Relaxed surfaces of Pr3ZnPO4 (R-3m)

Miller indices refer to the conventional cell with roughly a = 3.9 Å, c = 67.8 Å. A slab's termination, or an adsorbate's site, needn't be the most stable one. Unless it was free, the lattice is the bulk crystal's, which may come from another functional.

A (1 0 -1 10) slab (32 O, 8 P, 24 Pr and 8 Zn atoms), relaxed in r2SCAN:
72
Lattice="3.9475 0 0 0 25.2326 0 0 0 27.2198" pbc="T T F"
O 0 5.488 7.974
O 1.974 12.287 8.303
O 0 19.124 8.458
Zn 0 25.036 8.485
P 1.974 1.055 8.577
Pr 1.974 6.53 8.684
Pr 0 3.388 8.94
Pr 0 13.351 8.958
Pr 1.974 20.209 9.025
P 0 22.733 8.972
O 0 8.497 9.182
Pr 1.974 10.229 9.421
O 1.974 15.366 9.416
Pr 0 17.095 9.628
O 1.974 4.402 9.732
Zn 1.974 23.661 9.89
O 0 11.306 10.099
O 1.974 18.201 10.275
Zn 1.974 1.315 11.009
O 1.974 6.951 10.961
O 0 13.848 11.233
O 1.974 20.808 11.352
Pr 0 8.051 11.659
P 0 2.458 11.852
O 1.974 9.913 11.927
Pr 1.974 14.948 11.876
Pr 1.974 4.822 12.066
O 0 16.852 12.123
Pr 0 21.905 12.089
P 1.974 24.332 12.185
Pr 0 11.743 12.37
Pr 1.974 18.696 12.518
O 0 5.922 12.809
Zn 0 0.216 12.963
O 1.974 12.801 13.054
O 0 19.75 13.233
O 0 8.571 13.987
O 1.974 15.519 14.166
Zn 0 2.872 14.257
O 0 22.399 14.41
Pr 1.974 9.624 14.702
Pr 0 16.577 14.85
P 1.974 3.989 15.035
Pr 0 6.416 15.131
O 0 11.469 15.097
Pr 1.974 23.498 15.154
Pr 1.974 13.372 15.344
O 1.974 18.407 15.293
P 0 0.63 15.368
Pr 0 20.269 15.56
O 1.974 7.512 15.868
O 0 14.472 15.987
Zn 1.974 1.773 16.211
O 1.974 21.369 16.259
O 1.974 10.119 16.945
O 0 17.015 17.121
Zn 1.974 4.66 17.329
O 1.974 23.919 17.488
Pr 0 11.226 17.591
O 1.974 12.954 17.804
Pr 1.974 18.092 17.799
O 0 19.824 18.038
P 0 5.587 18.248
Pr 1.974 8.111 18.195
Pr 0 14.969 18.261
Pr 0 24.933 18.28
Pr 1.974 21.791 18.536
P 1.974 2.033 18.643
Zn 0 3.285 18.735
O 0 9.196 18.761
O 1.974 16.033 18.917
O 0 22.832 19.246

A (0001) slab (8 O, 2 P, 6 Pr and 2 Zn atoms), relaxed in r2SCAN:
18
Lattice="3.9475 0 0 -1.9738 3.4186 0 0 0 36.2431" pbc="T T F"
Zn 0 0 8.016
P 0 2.279 8.391
Pr 1.974 1.14 10.599
O 0 0 11.239
O 1.974 1.14 13.023
Pr 0 0 13.651
O 0 2.279 15.129
Pr 1.974 1.14 16.608
O 0 0 17.234
O 1.974 1.14 19.009
Pr 0 0 19.635
O 0 2.279 21.114
Pr 1.974 1.14 22.593
O 0 0 23.22
O 1.974 1.14 25.004
Pr 0 0 25.644
P 0 2.279 27.852
Zn 1.974 1.14 28.227

A (10-17) slab (64 O, 16 P, 48 Pr and 16 Zn atoms), relaxed in r2SCAN:
144
Lattice="7.895 0 0 -1.9738 23.8843 0 0 0 28.5126" pbc="T T F"
O 1.979 18.058 8.096
Pr 5.978 12.708 8.197
O 5.918 18.18 8.248
Pr -0.131 8.634 8.357
O 6.386 10.409 8.59
O -0.348 14.26 8.701
O 4.324 14.261 8.699
Zn 0.012 0.102 8.925
Zn 3.959 0.128 8.924
O 1.87 9.034 8.948
Pr 0.035 19.117 8.859
Pr 3.915 19.122 8.869
O -0.002 6.17 9.008
Pr 1.976 15.915 9.037
O 4.022 5.669 9.144
P 1.977 21.664 9.097
P 5.93 21.651 9.101
P 1.97 1.356 9.173
P 5.95 1.353 9.176
Pr 5.915 16.038 9.233
Pr 0.037 3.695 9.8
Pr 3.967 3.501 9.896
O 0.106 16.959 9.852
O 3.84 16.961 9.869
Pr 2.241 6.819 9.986
Zn 3.956 22.428 10.139
Pr 5.83 6.676 10.23
O 1.971 12.434 10.249
Zn 0.005 22.428 10.152
O 5.896 12.542 10.402
O 1.953 4.5 10.734
O -0.398 8.516 10.663
O 6 4.44 10.829
O 4.128 8.376 10.858
Pr 1.99 10.28 11.004
Pr 5.879 10.273 11.052
Pr 0.089 13.465 11.074
Pr 3.843 13.495 11.072
O 0.017 19.432 11.214
O 3.944 19.439 11.225
O 1.959 15.281 11.509
Zn 1.974 1.26 11.629
Zn 5.939 1.284 11.63
O 5.926 15.505 11.634
O 0.014 11.185 11.938
O 3.896 11.232 11.953
Pr 1.972 20.413 12.1
Pr 5.935 20.428 12.084
Pr 0.001 17.163 12.172
Pr 3.964 17.173 12.183
O 1.948 6.918 12.299
O 5.918 6.766 12.516
P 0.008 22.811 12.515
P 3.947 22.825 12.498
P 0.015 2.287 12.609
P 3.946 2.279 12.635
O 5.929 18.2 12.904
O 1.982 18.153 12.96
Pr 1.962 4.623 13.123
Pr 5.926 4.544 13.232
Pr -0.021 7.865 13.213
Pr 3.936 7.859 13.24
O 0.011 13.71 13.415
O 3.939 13.738 13.429
Zn -1.961 23.813 13.425
Zn 1.967 23.805 13.449
O 1.968 9.63 13.811
O 5.907 9.621 13.775
O 0.033 5.579 14.056
O 3.902 5.556 14.053
Pr 0.006 11.449 14.245
Pr 5.93 14.704 14.238
Pr 3.938 11.463 14.275
Pr 1.967 14.719 14.268
O 1.941 20.589 14.457
O 5.967 20.612 14.46
O 0.005 16.538 14.702
O 3.962 16.546 14.737
Zn 0.006 2.363 15.064
Zn 3.934 2.355 15.088
O 5.93 12.43 15.084
O 1.963 12.457 15.098
Pr 1.995 18.303 15.299
Pr 5.933 18.309 15.272
Pr 3.943 21.624 15.28
Pr 0.012 21.545 15.39
O -0.008 8.014 15.552
O 3.94 7.968 15.608
P 0.002 0.004 15.877
P 1.959 23.881 15.904
P 5.922 3.343 16.014
P 1.965 3.357 15.998
O 3.95 19.402 15.996
O 0.026 19.25 16.213
Pr 1.973 9.005 16.34
Pr 5.905 8.995 16.33
Pr 3.934 5.739 16.428
Pr 0.002 5.755 16.413
O 5.973 14.936 16.56
O 1.96 14.983 16.575
Zn 1.974 1.024 16.884
Zn 5.904 1 16.882
O 3.942 10.663 16.878
O 0.015 10.887 17.004
O 1.957 6.736 17.298
O 5.925 6.729 17.288
Pr 1.884 12.703 17.439
Pr 6.026 12.673 17.44
Pr -0.017 15.888 17.508
Pr 3.989 15.895 17.461
O 5.741 17.791 17.655
O 3.869 21.727 17.683
O 2.372 17.652 17.85
O 0.021 21.667 17.778
O 3.973 13.626 18.111
O 0.003 13.734 18.264
Pr 4.039 19.491 18.282
Zn 1.969 3.74 18.36
Zn 5.913 3.74 18.373
Pr -0.267 19.349 18.526
O 6.029 9.207 18.644
Pr 5.902 22.666 18.617
O 1.868 9.209 18.661
Pr 1.937 22.473 18.713
P 1.978 0.928 19.339
P 5.892 0.93 19.337
Pr 3.953 10.13 19.279
P -0.003 4.504 19.416
P 3.939 4.517 19.412
O 5.847 20.499 19.369
Pr -0.002 10.252 19.476
O 1.976 19.998 19.504
Zn -0.012 2.156 19.588
Zn 3.935 2.182 19.587
Pr 5.954 7.045 19.644
O 0.104 17.133 19.564
Pr 1.938 7.05 19.653
O 2.322 11.907 19.812
O 5.545 11.907 19.813
O 3.483 15.759 19.923
Pr 2.105 17.534 20.155
O 3.95 7.988 20.264
Pr 3.891 13.46 20.315
O -0.005 8.11 20.417
